Relaxed point defects in K2SrNb6Cl18 (R-3)

Each is one defect in a periodic cell, named by the atoms that it adds and removes. Nearby atoms may have rearranged, and its site needn't be the most stable one. Unless it was free, the lattice is the bulk crystal's, which may come from another functional.

One interstitial Sr atom (Cl54K6Nb18Sr4, charge +2), loosely relaxed in r2SCAN:
82
Lattice="-4.6981 2.7124 8.7086 -9.3962 5.4249 -8.7086 -14.0943 -8.1373 0" pbc="T T T"
K -18.864 -0.155 -7.278
Cl -15.274 1.159 -7.164
Cl -12.076 2.461 -7.174
Cl -21.972 -0.901 -7.009
Nb -13.399 1.151 -5.529
Nb -15.672 2.946 -5.514
Nb -12.99 4.081 -5.524
Cl -18.261 -1.922 -4.382
Cl -24.03 -0.8 -4.352
Cl -10.838 4.024 -4.356
Cl -21.483 -3.216 -4.312
Cl -14.532 -0.688 -4.349
Cl -20.832 0.515 -4.268
Cl -11.298 0.607 -4.34
Cl -17.261 1.467 -4.349
Cl -7.87 1.486 -4.263
Nb -17.049 -5.588 -3.194
Nb -19.371 -3.743 -3.154
Nb -15.089 1.38 -3.137
Nb -5.68 1.526 -3.11
Nb -12.35 2.503 -3.149
Nb -14.623 4.281 -3.09
Cl -14.92 -5.875 -1.722
Cl -11.168 -2.037 -1.735
Cl -25.894 -0.447 -1.675
Cl -17.477 -3.778 -1.556
Cl -20.23 -1.805 -1.642
Cl -16.373 -0.319 -1.641
Cl -6.806 -0.327 -1.58
Cl -19.817 2.217 -1.555
Cl -10.206 2.399 -1.646
Cl -15.55 6.227 -1.595
K -14.268 -2.747 -1.468
Cl -22.891 0.784 -1.473
Cl -13.282 0.883 -1.514
Cl -3.866 0.977 -1.51
Cl -15.992 2.984 -1.47
Cl -6.583 3.108 -1.465
Cl -12.791 4.279 -1.466
K -23.417 -2.583 -1.436
Sr -9.441 -0.109 -0.781
Sr -14.105 -8.107 0.004
Sr -18.747 0.021 0.034
K -18.681 -5.418 1.386
Cl -8.424 -2.191 1.442
Cl -11.813 0.206 1.432
Cl -8.011 1.941 1.424
K -14.154 2.863 1.431
Cl -15.305 -4.385 1.482
Cl -21.556 -2.931 1.465
Cl -14.855 -0.982 1.476
Cl -24.256 -0.822 1.512
Cl -12.106 -3.094 1.58
Cl -17.92 -2.33 1.558
Cl -5.41 -0.819 1.57
Cl -21.179 0.404 1.599
Cl -10.68 3.901 1.569
Cl -2.375 0.378 1.658
Cl -17.239 1.918 1.659
Cl -13.228 5.954 1.712
Sr -9.429 0.001 2.773
Nb -15.832 -2.589 3.103
Nb -22.433 -1.298 3.128
Nb -8.769 3.972 3.143
Nb -13.494 -4.392 3.183
Nb -13.146 -1.508 3.17
Nb -11.085 5.743 3.192
Cl -16.887 -0.686 4.246
Cl -17.369 -4.108 4.28
Cl -20.252 -1.371 4.274
Cl -13.681 0.622 4.326
Cl -6.678 3.335 4.279
Cl -4.174 0.716 4.398
Cl -10.997 -1.491 4.508
Cl -7.348 -0.593 4.492
Cl -9.838 2.116 4.479
Nb -15.251 -4.155 5.534
Nb -14.857 -1.25 5.506
Nb -12.554 -3.059 5.616
Cl -16.193 -2.533 7.143
Cl -13.045 -1.209 7.212
K -9.29 -0.104 7.572

One interstitial Nb atom (Cl54K6Nb19Sr3, charge +1), loosely relaxed in r2SCAN:
82
Lattice="-4.6981 2.7124 8.7086 -9.3962 5.4249 -8.7086 -14.0943 -8.1373 0" pbc="T T T"
K -18.749 0.035 -7.285
Cl -15.26 1.274 -7.237
Cl -12.079 2.573 -7.186
Cl -21.994 -0.956 -7.032
Nb -13.425 1.228 -5.575
Nb -15.738 3.052 -5.574
Nb -13.024 4.117 -5.501
Cl -21.5 -3.293 -4.353
Cl -14.573 -0.624 -4.416
Cl -11.361 0.648 -4.364
Cl -7.944 1.43 -4.364
Cl -17.273 1.526 -4.398
Cl -18.282 -2.025 -4.344
Cl -20.718 0.546 -4.343
Cl -10.857 4.067 -4.324
Cl -23.645 -0.887 -4.062
Nb -17.146 -5.703 -3.17
Nb -19.425 -3.863 -3.164
Nb -15.133 1.444 -3.191
Nb -5.789 1.362 -3.171
Nb -12.399 2.528 -3.15
Nb -14.707 4.348 -3.15
Cl -10.939 -1.926 -1.696
Cl -16.416 -0.298 -1.699
Cl -15.008 -5.952 -1.648
K -14.052 -2.604 -1.619
Cl -20.259 -1.907 -1.618
Cl -25.757 -0.494 -1.609
Cl -7.058 -0.352 -1.639
Cl -19.652 2.221 -1.64
Cl -10.292 2.262 -1.636
Cl -6.755 2.999 -1.564
Cl -17.571 -3.902 -1.512
Cl -4.002 0.84 -1.508
Cl -13.362 0.909 -1.54
Cl -16.058 3.049 -1.547
Cl -12.872 4.305 -1.483
Cl -22.695 0.864 -1.419
K -9.308 5.32 -1.251
Sr -28.121 -0.037 -0.074
Sr -9.491 -0.05 -0.055
Sr -18.76 -0.008 0.023
K -5.186 2.731 1.098
Cl -15.22 -4.249 1.315
Cl -12.142 -3.081 1.488
Cl -21.559 -3.03 1.504
Cl -14.896 -0.967 1.479
Cl -24.232 -0.873 1.516
Cl -5.355 -0.736 1.517
K -14.068 2.639 1.474
Cl -10.687 3.859 1.507
Cl -17.982 -2.446 1.65
Cl -8.454 -2.17 1.615
Cl -11.852 0.274 1.592
Cl -8.051 1.839 1.626
Cl -17.27 1.982 1.605
Cl -21.143 0.327 1.667
Cl -2.278 0.669 1.748
Cl -13.247 5.921 1.654
Nb -13.437 -4.431 3.14
Nb -15.858 -2.578 3.128
Nb -13.099 -1.479 3.123
Nb -22.454 -1.398 3.162
Nb -8.827 3.828 3.154
Nb -11.101 5.664 3.156
Nb -16.055 -5.408 3.294
Cl -10.939 -1.479 4.314
Cl -16.861 -0.651 4.34
Cl -7.374 -0.485 4.335
Cl -13.659 0.606 4.312
Cl -9.96 1.986 4.344
Cl -6.733 3.243 4.329
Cl -20.297 -1.473 4.356
Cl -4.131 0.855 4.373
Cl -17.44 -3.893 4.608
Nb -12.416 -3.017 5.549
Nb -14.771 -1.22 5.534
Nb -15.143 -4.157 5.67
Cl -12.88 -1.171 7.14
Cl -6.215 0.869 7.061
K -9.497 -0.04 7.16
Cl -16.058 -2.469 7.264

One interstitial Nb atom (Cl54K6Nb19Sr3, charge +3), loosely relaxed in r2SCAN:
82
Lattice="-4.6981 2.7124 8.7086 -9.3962 5.4249 -8.7086 -14.0943 -8.1373 0" pbc="T T T"
K -18.713 -0.017 -7.226
Cl -15.327 1.12 -7.175
Cl -12.095 2.443 -7.198
Nb -13.445 1.149 -5.565
Nb -15.86 2.949 -5.571
Nb -13.013 4.116 -5.599
Cl -21.463 -3.305 -4.445
Cl -18.26 -2.019 -4.434
Cl -23.993 -0.66 -4.368
Cl -14.546 -0.679 -4.353
Cl -11.372 0.623 -4.364
Cl -7.853 1.421 -4.402
Cl -10.863 4.013 -4.374
Cl -20.791 0.618 -4.338
Cl -17.285 1.355 -4.324
Nb -17.07 -5.65 -3.185
Nb -19.4 -3.83 -3.23
Nb -5.712 1.378 -3.192
Nb -12.381 2.503 -3.155
Nb -15.131 1.37 -3.132
Nb -14.758 4.328 -3.035
Cl -20.265 -1.876 -1.723
Cl -10.95 -1.864 -1.677
Cl -6.99 -0.34 -1.685
Cl -19.681 2.305 -1.665
Cl -10.217 2.257 -1.667
Cl -14.967 -5.861 -1.65
Cl -17.507 -3.785 -1.626
Cl -16.362 -0.384 -1.636
Cl -25.834 -0.306 -1.63
Cl -6.633 3.015 -1.573
K -14.134 -2.67 -1.505
Cl -22.762 0.915 -1.53
Cl -13.307 0.877 -1.541
Cl -3.928 0.901 -1.537
Cl -12.825 4.263 -1.475
K -9.403 5.425 -1.464
Cl -16.022 2.935 -1.419
Sr -9.424 -0.027 -0.106
Sr -18.762 0.062 -0.066
Sr -14.12 -8.095 0.052
K -18.649 -5.043 1.03
Cl -5.39 -1.065 1.296
Cl -24.173 -0.917 1.448
K -14.099 2.766 1.389
Cl -15.308 -4.24 1.514
Cl -21.463 -3.069 1.479
Cl -12.127 -2.965 1.523
Cl -14.819 -0.836 1.51
Cl -10.523 3.794 1.497
Cl -17.883 -2.144 1.622
Cl -21.144 0.319 1.59
Cl -11.746 0.377 1.637
Cl -2.517 0.499 1.646
Cl -13.147 5.887 1.59
Cl -12.574 -6.225 1.658
Cl -8.558 -2.206 1.665
Cl -17.276 1.891 1.661
Cl -7.575 1.624 1.752
Nb -13.442 -4.281 3.138
Nb -15.792 -2.428 3.123
Nb -22.387 -1.391 3.096
Nb -13.028 -1.319 3.126
Nb -11.033 5.641 3.095
Nb -8.704 3.845 3.168
Nb -5.979 0.247 3.26
Cl -17.292 -3.949 4.335
Cl -20.242 -1.439 4.303
Cl -10.914 -1.397 4.346
Cl -16.801 -0.55 4.327
Cl -13.607 0.727 4.349
Cl -9.821 1.998 4.343
Cl -6.594 3.259 4.352
Cl -7.677 -0.81 4.635
Cl -3.986 0.725 4.569
Nb -15.169 -4.037 5.562
Nb -12.396 -2.916 5.564
Nb -14.751 -1.078 5.553
Cl -6.226 0.866 7.074
Cl -16.069 -2.396 7.168
Cl -12.89 -1.107 7.176
K -9.37 -0.055 7.343

One interstitial Nb atom (Cl54K6Nb19Sr3, charge +5), loosely relaxed in r2SCAN:
82
Lattice="-4.6981 2.7124 8.7086 -9.3962 5.4249 -8.7086 -14.0943 -8.1373 0" pbc="T T T"
K -18.847 -0.274 -7.284
Cl -15.377 1.228 -7.165
Cl -12.139 2.499 -7.162
Cl -21.933 -0.9 -7.013
Nb -13.471 1.175 -5.552
Nb -15.729 3.01 -5.511
Nb -13.017 4.148 -5.545
Cl -18.277 -2.043 -4.365
Cl -23.965 -0.74 -4.358
Cl -14.619 -0.633 -4.367
Cl -17.313 1.523 -4.354
Cl -21.494 -3.309 -4.305
Cl -20.778 0.526 -4.263
Cl -11.401 0.637 -4.336
Cl -7.913 1.436 -4.262
Cl -10.906 4.051 -4.348
Nb -17.04 -5.692 -3.181
Nb -19.407 -3.834 -3.134
Nb -15.17 1.398 -3.119
Nb -5.718 1.385 -3.115
Nb -12.403 2.54 -3.137
Nb -14.71 4.352 -3.098
Cl -14.917 -5.922 -1.742
Cl -11.1 -1.967 -1.734
Cl -25.822 -0.383 -1.68
Cl -16.402 -0.323 -1.655
Cl -10.269 2.431 -1.652
Cl -17.505 -3.886 -1.57
Cl -20.247 -1.914 -1.632
Cl -6.831 -0.452 -1.633
Cl -19.735 2.272 -1.592
K -14.244 -2.751 -1.502
Cl -22.795 0.837 -1.511
Cl -13.349 0.94 -1.503
Cl -3.885 0.873 -1.531
Cl -16.064 3.028 -1.487
Cl -6.6 2.972 -1.467
Cl -12.871 4.327 -1.497
K -23.439 -2.577 -1.433
Sr -9.416 -0.025 -0.695
Sr -18.78 0.003 0.002
K -18.526 -5.351 1.386
K -14.312 2.918 1.417
Cl -15.219 -4.324 1.482
Cl -21.582 -3.058 1.468
Cl -17.821 -2.277 1.549
Cl -24.275 -0.907 1.527
Cl -14.725 -0.913 1.478
Cl -12.043 -3.064 1.569
Cl -5.442 -0.786 1.557
Cl -11.453 0.234 1.637
Cl -21.2 0.307 1.606
Cl -8.189 1.622 1.613
Cl -17.343 1.956 1.65
Cl -10.703 3.85 1.552
Cl -8.599 -1.904 1.651
Cl -2.361 0.405 1.666
Cl -13.268 5.916 1.717
Nb -9.416 -0.008 3.023
Nb -15.758 -2.521 3.079
Nb -22.44 -1.383 3.11
Nb -8.813 3.881 3.145
Nb -13.405 -4.387 3.157
Nb -13.039 -1.469 3.172
Nb -11.149 5.67 3.17
Cl -16.775 -0.621 4.231
Cl -17.278 -4.025 4.282
Cl -20.275 -1.488 4.254
Cl -13.577 0.653 4.32
Cl -9.926 1.981 4.347
Cl -6.715 3.241 4.262
Cl -10.845 -1.456 4.406
Cl -7.433 -0.489 4.385
Cl -4.187 0.759 4.402
Nb -15.177 -4.112 5.54
Nb -14.778 -1.162 5.527
Nb -12.431 -2.999 5.616
Cl -16.1 -2.475 7.124
Cl -6.221 0.843 7.075
Cl -12.965 -1.163 7.226
K -9.299 -0.09 7.599
Sr -18.778 -5.411 8.703

One interstitial Nb atom (Cl54K6Nb19Sr3, charge -1), loosely relaxed in r2SCAN:
82
Lattice="-4.6981 2.7124 8.7086 -9.3962 5.4249 -8.7086 -14.0943 -8.1373 0" pbc="T T T"
K -18.833 0.018 -7.296
Cl -15.407 1.156 -7.178
Cl -12.202 2.404 -7.214
Cl -21.9 -0.926 -6.959
Nb -13.522 1.129 -5.556
Nb -15.831 2.94 -5.507
Nb -13.1 4.002 -5.537
Cl -18.234 -2.012 -4.377
Cl -14.664 -0.716 -4.388
Cl -11.414 0.555 -4.39
Cl -20.816 0.662 -4.408
Cl -10.911 3.959 -4.384
Cl -21.445 -3.279 -4.331
Cl -17.34 1.416 -4.298
Cl -7.868 1.459 -4.327
Cl -23.989 -0.802 -4.205
Nb -17.054 -5.685 -3.207
Nb -19.35 -3.854 -3.169
Nb -5.693 1.387 -3.158
Nb -12.426 2.443 -3.169
Nb -15.156 1.357 -3.143
Nb -14.739 4.255 -3.122
K -13.932 -2.799 -1.914
Cl -14.889 -5.938 -1.801
Cl -19.665 2.232 -1.694
Cl -10.258 2.23 -1.676
Cl -17.461 -3.88 -1.551
Cl -20.2 -1.901 -1.634
Cl -16.384 -0.436 -1.649
Cl -6.955 -0.308 -1.601
Cl -15.564 6.227 -1.586
K -23.453 -2.617 -1.508
Cl -25.818 -0.437 -1.458
Cl -13.338 0.83 -1.544
Cl -3.887 0.868 -1.537
Cl -16.046 2.952 -1.459
Cl -6.576 3.009 -1.501
Cl -12.855 4.234 -1.504
Cl -10.925 -1.826 -1.45
Cl -22.702 0.882 -1.434
Sr -18.768 0.062 -0.075
Sr -14.107 -8.054 0.049
Sr -9.372 0.031 0.037
Cl -15.393 -4.976 1.349
Cl -14.707 -0.12 1.388
Cl -21.492 -3.011 1.477
Cl -12.37 -2.935 1.481
Nb -14.889 -2.568 1.505
Cl -17.479 -2.235 1.525
Cl -24.189 -0.868 1.512
Cl -10.608 3.886 1.496
K -18.648 -5.481 1.571
Cl -5.509 -0.881 1.552
Cl -2.458 0.218 1.618
Cl -21.113 0.323 1.62
Cl -17.4 1.926 1.611
Cl -7.852 1.9 1.63
K -13.979 2.85 1.55
Cl -8.578 -2.228 1.711
Cl -13.189 5.946 1.675
Cl -11.629 0.476 1.756
Nb -13.613 -4.366 3.146
Nb -22.401 -1.391 3.13
Nb -8.743 3.846 3.137
Nb -13.159 -1.215 3.152
Nb -11.037 5.679 3.164
Nb -15.915 -2.44 3.758
Cl -20.205 -1.476 4.261
Cl -10.953 -1.452 4.328
Cl -6.667 3.245 4.316
Cl -17.396 -4.286 4.437
Cl -7.444 -0.587 4.422
Cl -16.776 -0.223 4.402
Cl -4.222 0.665 4.381
Cl -9.867 2.013 4.351
Cl -13.562 0.821 4.529
Nb -12.53 -2.928 5.52
Nb -15.175 -4.117 5.696
Nb -14.723 -1.042 5.699
K -9.541 -0.087 7.155
Cl -12.817 -1.178 7.295
Cl -16.019 -2.423 7.387

One interstitial Nb atom (Cl54K6Nb19Sr3, charge +2, atomic moments summing to 0.8 μB), loosely relaxed in r2SCAN:
82
Lattice="-4.6981 2.7124 8.7086 -9.3962 5.4249 -8.7086 -14.0943 -8.1373 0" pbc="T T T"
K -18.7 -0.007 -7.225
Cl -15.323 1.133 -7.17
Cl -12.098 2.449 -7.187
Nb -15.839 2.956 -5.552
Nb -13.017 4.109 -5.565
Nb -13.451 1.165 -5.54
Cl -21.458 -3.29 -4.426
Cl -18.243 -2.021 -4.428
Cl -23.991 -0.669 -4.372
Cl -7.866 1.433 -4.401
Cl -14.554 -0.677 -4.337
Cl -20.794 0.603 -4.343
Cl -11.377 0.609 -4.339
Cl -17.295 1.385 -4.309
Cl -10.854 4.013 -4.347
Nb -17.078 -5.664 -3.208
Nb -19.386 -3.838 -3.228
Nb -5.715 1.383 -3.204
Nb -15.129 1.385 -3.126
Nb -12.393 2.503 -3.144
Nb -14.747 4.326 -3.039
Cl -14.95 -5.888 -1.679
Cl -20.242 -1.875 -1.7
Cl -10.927 -1.882 -1.67
Cl -6.996 -0.353 -1.69
Cl -19.688 2.294 -1.67
Cl -17.488 -3.802 -1.624
Cl -16.371 -0.376 -1.62
Cl -25.827 -0.293 -1.649
Cl -10.226 2.246 -1.642
Cl -6.638 3.014 -1.573
K -14.136 -2.706 -1.531
Cl -22.765 0.899 -1.535
Cl -13.316 0.874 -1.52
Cl -3.937 0.897 -1.539
Cl -12.824 4.267 -1.454
K -9.401 5.421 -1.486
Cl -16.041 2.952 -1.42
Sr -9.403 -0.025 -0.095
Sr -18.757 0.069 -0.054
Sr -14.123 -8.101 0.036
K -18.71 -5.02 1.015
Cl -5.385 -1.049 1.313
Cl -24.176 -0.901 1.449
K -14.098 2.763 1.415
Cl -15.305 -4.24 1.496
Cl -21.478 -3.068 1.456
Cl -12.118 -2.975 1.518
Cl -14.809 -0.842 1.502
Cl -10.544 3.812 1.482
Cl -12.579 -6.219 1.643
Cl -17.872 -2.153 1.61
Cl -21.146 0.32 1.574
Cl -11.739 0.358 1.634
Cl -13.149 5.916 1.594
Cl -8.549 -2.199 1.661
Cl -2.537 0.53 1.661
Cl -7.61 1.628 1.746
Cl -17.28 1.889 1.676
Nb -13.448 -4.283 3.135
Nb -15.782 -2.433 3.117
Nb -22.39 -1.398 3.092
Nb -13.025 -1.333 3.125
Nb -11.031 5.651 3.102
Nb -8.719 3.847 3.157
Nb -5.946 0.281 3.275
Cl -17.29 -3.958 4.317
Cl -20.234 -1.451 4.286
Cl -10.905 -1.413 4.343
Cl -16.792 -0.551 4.318
Cl -13.594 0.721 4.343
Cl -9.849 1.994 4.325
Cl -6.602 3.233 4.325
Cl -7.671 -0.783 4.623
Cl -3.968 0.738 4.593
Nb -15.165 -4.037 5.549
Nb -14.739 -1.091 5.542
Nb -12.403 -2.928 5.555
Cl -6.219 0.871 7.089
Cl -16.068 -2.401 7.159
Cl -12.883 -1.121 7.176
K -9.393 -0.046 7.33

One interstitial Nb atom (Cl54K6Nb19Sr3, charge +4, atomic moments summing to 1 μB), relaxed in r2SCAN:
82
Lattice="-4.6981 2.7124 8.7086 -9.3962 5.4249 -8.7086 -14.0943 -8.1373 0" pbc="T T T"
K -18.814 -0.199 -7.274
Cl -15.367 1.223 -7.151
Cl -12.131 2.486 -7.16
Cl -21.929 -0.884 -7.01
Nb -13.465 1.178 -5.533
Nb -15.738 3.012 -5.505
Nb -13.022 4.126 -5.529
Cl -18.267 -2.022 -4.37
Cl -23.98 -0.749 -4.362
Cl -14.605 -0.65 -4.352
Cl -10.885 4.036 -4.354
Cl -21.487 -3.283 -4.304
Cl -20.78 0.534 -4.268
Cl -11.384 0.622 -4.331
Cl -7.908 1.447 -4.263
Cl -17.309 1.527 -4.333
Nb -17.054 -5.681 -3.194
Nb -19.392 -3.824 -3.145
Nb -15.147 1.405 -3.123
Nb -5.719 1.4 -3.121
Nb -12.398 2.531 -3.142
Nb -14.691 4.342 -3.099
Cl -14.927 -5.925 -1.745
Cl -11.096 -1.976 -1.746
Cl -25.835 -0.383 -1.682
Cl -10.259 2.424 -1.652
Cl -17.492 -3.872 -1.566
Cl -20.234 -1.902 -1.631
Cl -6.848 -0.418 -1.618
Cl -16.394 -0.316 -1.645
Cl -19.763 2.247 -1.568
Cl -15.582 6.267 -1.611
K -14.232 -2.743 -1.509
Cl -22.816 0.833 -1.506
Cl -13.335 0.928 -1.492
Cl -3.891 0.879 -1.54
Cl -16.053 3.03 -1.488
Cl -6.589 2.993 -1.471
Cl -12.859 4.313 -1.487
K -23.448 -2.594 -1.442
Sr -9.431 -0.031 -0.635
Sr -14.081 -8.116 0.011
Sr -18.767 0.006 0.013
K -18.59 -5.38 1.379
K -14.271 2.883 1.429
Cl -15.234 -4.334 1.481
Cl -21.582 -3.051 1.473
Cl -24.271 -0.89 1.524
Cl -14.736 -0.921 1.485
Cl -12.045 -3.061 1.576
Cl -17.83 -2.29 1.551
Cl -8.577 -1.999 1.594
Cl -5.441 -0.789 1.57
Cl -21.198 0.306 1.602
Cl -11.547 0.258 1.583
Cl -8.118 1.694 1.556
Cl -10.706 3.855 1.559
Cl -2.368 0.396 1.669
Cl -17.332 1.948 1.661
Cl -13.254 5.923 1.722
Nb -9.413 -0.011 2.894
Nb -15.76 -2.532 3.089
Nb -22.446 -1.381 3.119
Nb -8.814 3.87 3.141
Nb -13.42 -4.373 3.168
Nb -13.034 -1.461 3.171
Nb -11.13 5.68 3.182
Cl -16.795 -0.624 4.225
Cl -17.296 -4.037 4.275
Cl -20.269 -1.476 4.256
Cl -13.582 0.649 4.329
Cl -6.728 3.237 4.275
Cl -10.853 -1.451 4.442
Cl -7.437 -0.494 4.429
Cl -4.192 0.753 4.398
Cl -9.937 1.985 4.363
Nb -15.188 -4.11 5.53
Nb -14.787 -1.178 5.511
Nb -12.449 -3.01 5.609
Cl -16.12 -2.478 7.124
Cl -12.972 -1.171 7.207
K -9.308 -0.085 7.553

One interstitial Cl atom (Cl55K6Nb18Sr3, charge +1), loosely relaxed in r2SCAN:
82
Lattice="-4.6981 2.7124 8.7086 -9.3962 5.4249 -8.7086 -14.0943 -8.1373 0" pbc="T T T"
Cl -15.362 1.135 -7.21
Cl -12.155 2.403 -7.226
K -18.645 -0.052 -7.109
Cl -22.05 -0.846 -7.011
Nb -13.491 1.121 -5.573
Nb -15.799 2.938 -5.556
Nb -13.071 4.026 -5.575
Cl -21.525 -3.344 -4.392
Cl -18.32 -2.029 -4.366
Cl -14.627 -0.723 -4.388
Cl -11.398 0.555 -4.391
Cl -20.696 0.753 -4.377
Cl -7.931 1.398 -4.391
Cl -10.908 3.988 -4.391
Cl -17.325 1.416 -4.345
Cl -23.286 -0.758 -3.797
Nb -17.15 -5.693 -3.153
Nb -19.455 -3.878 -3.179
Nb -15.152 1.367 -3.171
Nb -5.781 1.353 -3.182
Nb -12.427 2.456 -3.191
Nb -14.736 4.273 -3.179
K -14.123 -2.661 -1.785
Cl -20.328 -1.893 -1.672
Cl -25.842 -0.36 -1.719
Cl -7.053 -0.392 -1.671
Cl -10.293 2.201 -1.677
Cl -15.585 6.24 -1.658
Cl -15.081 -5.922 -1.567
Cl -10.92 -1.859 -1.633
Cl -16.408 -0.369 -1.633
Cl -19.657 2.27 -1.603
Cl -17.615 -3.882 -1.517
Cl -13.361 0.849 -1.536
Cl -4.014 0.835 -1.518
Cl -16.066 2.984 -1.523
Cl -6.712 2.971 -1.536
Cl -12.866 4.262 -1.543
Cl -22.774 1.082 -1.4
K -9.376 5.266 -1.331
Sr -18.794 -0.068 -0.009
Sr -9.383 0.015 0.003
Sr -14.119 8.114 -0.01
Cl -14.895 -3.762 1.067
K -4.808 2.617 1.326
K -14.151 2.815 1.351
Cl -21.52 -3.029 1.513
Cl -24.231 -0.896 1.487
Cl -5.473 -0.892 1.491
Cl -10.624 3.82 1.494
Cl -8.557 -2.254 1.647
Cl -21.159 0.31 1.638
Cl -2.423 0.302 1.575
Cl -11.777 0.38 1.65
Cl -17.33 1.859 1.614
Cl -13.208 5.878 1.599
Cl -11.989 -2.967 1.689
Cl -17.896 -2.363 1.666
Cl -14.832 -0.741 1.66
Cl -7.899 1.854 1.651
Nb -15.811 -2.512 3.136
Nb -11.083 5.628 3.132
Nb -13.47 -4.338 3.153
Nb -22.459 -1.413 3.153
Nb -12.997 -1.309 3.162
Nb -8.772 3.822 3.158
Cl -15.937 -5.095 3.317
Cl -7.433 -0.59 4.347
Cl -16.656 -0.448 4.264
Cl -4.235 0.694 4.318
Cl -9.903 1.977 4.346
Cl -20.306 -1.457 4.36
Cl -10.89 -1.355 4.41
Cl -13.536 0.721 4.414
Cl -6.695 3.269 4.371
Cl -17.504 -3.321 4.855
Nb -15.185 -4.081 5.581
Nb -12.352 -2.902 5.617
Nb -14.717 -1.059 5.598
Cl -12.824 -1.056 7.171
Cl -15.902 -2.383 7.289
K -9.302 0.093 7.33

One interstitial Cl atom (Cl55K6Nb18Sr3, charge -1), relaxed in r2SCAN:
82
Lattice="-4.6981 2.7124 8.7086 -9.3962 5.4249 -8.7086 -14.0943 -8.1373 0" pbc="T T T"
K -18.822 0.064 -7.271
Cl -15.251 1.078 -7.073
Cl -12.024 2.184 -6.956
Cl -11.265 5.239 -6.461
Nb -13.454 0.965 -5.363
Nb -15.669 2.877 -5.42
Nb -12.885 3.83 -5.287
Cl -21.56 -3.248 -4.453
Cl -18.353 -1.961 -4.516
Cl -7.969 1.467 -4.481
Cl -23.896 -0.622 -4.38
Cl -20.683 0.65 -4.283
Cl -17.309 1.409 -4.288
Cl -14.694 -0.841 -4.234
Cl -11.438 0.32 -4.107
Cl -10.795 3.667 -3.966
Nb -5.756 1.392 -3.37
Nb -19.437 -3.837 -3.333
Nb -15.195 1.27 -3.03
Nb -14.685 4.163 -2.998
Nb -12.45 2.233 -2.909
Cl -3.907 0.743 -1.95
Cl -17.51 -3.841 -1.8
Cl -20.256 -1.895 -1.731
Cl -6.951 -0.342 -1.732
Cl -25.879 -0.247 -1.694
Cl -6.645 2.985 -1.683
Cl -10.907 -1.92 -1.55
Cl -16.521 -0.455 -1.589
K -14.131 -2.798 -1.521
K -23.62 -2.578 -1.542
Cl -22.742 0.885 -1.506
Cl -19.646 2.304 -1.545
Cl -15.56 6.183 -1.516
Cl -10.352 2 -1.399
Cl -16.113 2.909 -1.391
Cl -13.49 0.666 -1.31
Cl -12.892 4.076 -1.294
Sr -14.38 -7.806 -0.045
Sr -9.29 -0.167 0.047
Sr -18.851 0.007 0
Cl -16.723 -6.14 0.415
Cl -21.676 -2.902 1.22
K -19.147 -4.922 1.313
Cl -10.731 3.941 1.321
Cl -24.344 -0.78 1.351
Cl -7.955 1.946 1.42
Cl -15.046 -3.989 1.478
Cl -21.282 0.454 1.481
Cl -13.249 6 1.514
Cl -12.544 -6.129 1.626
Cl -11.943 -2.864 1.625
Cl -17.756 -2.126 1.588
Cl -14.692 -0.706 1.601
K -14.096 2.736 1.557
Cl -8.365 -2.273 1.721
Cl -5.187 -0.963 1.691
Cl -11.648 0.414 1.728
Cl -17.329 1.72 1.793
Nb -22.538 -1.322 2.95
Nb -8.847 3.908 2.919
Nb -11.16 5.726 2.994
Nb -13.342 -4.173 3.196
Nb -15.65 -2.361 3.172
Nb -12.928 -1.272 3.254
Cl -20.333 -1.387 4.027
Cl -6.723 3.301 4.043
Cl -9.936 2.045 4.102
Cl -17.184 -3.968 4.224
Cl -7.301 -0.607 4.428
Cl -16.755 -0.53 4.402
Cl -10.796 -1.326 4.505
Cl -13.527 0.786 4.476
Cl -4.048 0.522 4.57
Nb -21.806 -2.932 5.272
Nb -15.103 -3.992 5.539
Nb -12.363 -2.891 5.619
Nb -14.671 -1.096 5.606
Cl -19.504 -3.144 6.511
Cl -16.041 -2.411 7.202
Cl -12.851 -1.128 7.307
K -9.332 0.084 7.356
